Relaxed crystal structures

BaSrCaTeO6 (R3), relaxed in HSE06:
{"group": "R3", "cell": {"a": 5.914, "c": 14.279}, "sites": [["Te", "3a", 0, 0, 0], ["Ca", "3a", 0, 0, 0.5001], ["Ba", "3a", 0, 0, 0.2497], ["Sr", "3a", 0, 0, 0.7553], ["O", "9b", 0.09, 0.3002, 0.0771], ["O", "9b", 0.895, 0.6996, 0.9217]]}

Ca2MgTeO6 (P21/c), relaxed in HSE06:
{"group": "P2_1/c", "cell": {"a": 5.429, "b": 5.558, "c": 9.436, "beta": 124.99}, "sites": [["Mg", "2a", 0, 0, 0], ["Ca", "4e", 0.2371, 0.0484, 0.7487], ["Te", "2d", 0.5, 0, 0.5], ["O", "4e", 0.1725, 0.1955, 0.4564], ["O", "4e", 0.2595, 0.7183, 0.4511], ["O", "4e", 0.3496, 0.0291, 0.2611]]}

LiCaLaTeO6 (Pc), relaxed in r2SCAN:
{"group": "Pc", "cell": {"a": 5.537, "b": 5.656, "c": 9.585, "beta": 125.07}, "sites": [["Li", "2a", 0, 0.257, 0], ["Te", "2a", 0.5019, 0.253, 0.5022], ["Ca", "2a", 0.2376, 0.301, 0.7498], ["La", "2a", 0.7618, 0.2062, 0.2524], ["O", "2a", 0.183, 0.4491, 0.4607], ["O", "2a", 0.8261, 0.0609, 0.5458], ["O", "2a", 0.2649, 0.9729, 0.4519], ["O", "2a", 0.7408, 0.5285, 0.5474], ["O", "2a", 0.3452, 0.2807, 0.2642], ["O", "2a", 0.6473, 0.2277, 0.7384]]}

NaCaAlTeO6 (R3), relaxed in HSE06:
{"group": "R3", "cell": {"a": 5.327, "c": 12.975}, "sites": [["Te", "3a", 0, 0, 0], ["Al", "3a", 0, 0, 0.5002], ["Na", "3a", 0, 0, 0.25], ["Ca", "3a", 0, 0, 0.7494], ["O", "9b", 0.1033, 0.3317, 0.0837], ["O", "9b", 0.8941, 0.6677, 0.9168]]}

Ca2MgTeO6 (P-1), relaxed in HSE06:
{"group": "P-1", "cell": {"a": 6.412, "b": 6.341, "c": 6.407, "alpha": 91.56, "beta": 90.85, "gamma": 91.87}, "sites": [["Te", "1a", 0, 0, 0], ["Te", "1h", 0.5, 0.5, 0.5], ["Mg", "2i", 0.2514, 0.4397, 0.9473], ["Ca", "2i", 0.9412, 0.2527, 0.4366], ["Ca", "2i", 0.4381, 0.9378, 0.2418], ["O", "2i", 0.9206, 0.0376, 0.7166], ["O", "2i", 0.7207, 0.8938, 0.0441], ["O", "2i", 0.0602, 0.7077, 0.932], ["O", "2i", 0.428, 0.5438, 0.2071], ["O", "2i", 0.2213, 0.4255, 0.5854], ["O", "2i", 0.5678, 0.2138, 0.441]]}

Ca2MgTeO6 (R3), relaxed in HSE06:
{"group": "R3", "cell": {"a": 5.403, "c": 15.01}, "sites": [["Te", "3a", 0, 0, 0.158], ["Mg", "3a", 0, 0, 0.8469], ["Ca", "3a", 0, 0, 0.3676], ["Ca", "3a", 0, 0, 0.6394], ["O", "9b", 0.2904, 0.0143, 0.2372], ["O", "9b", 0.6572, 0.9363, 0.7565]]}
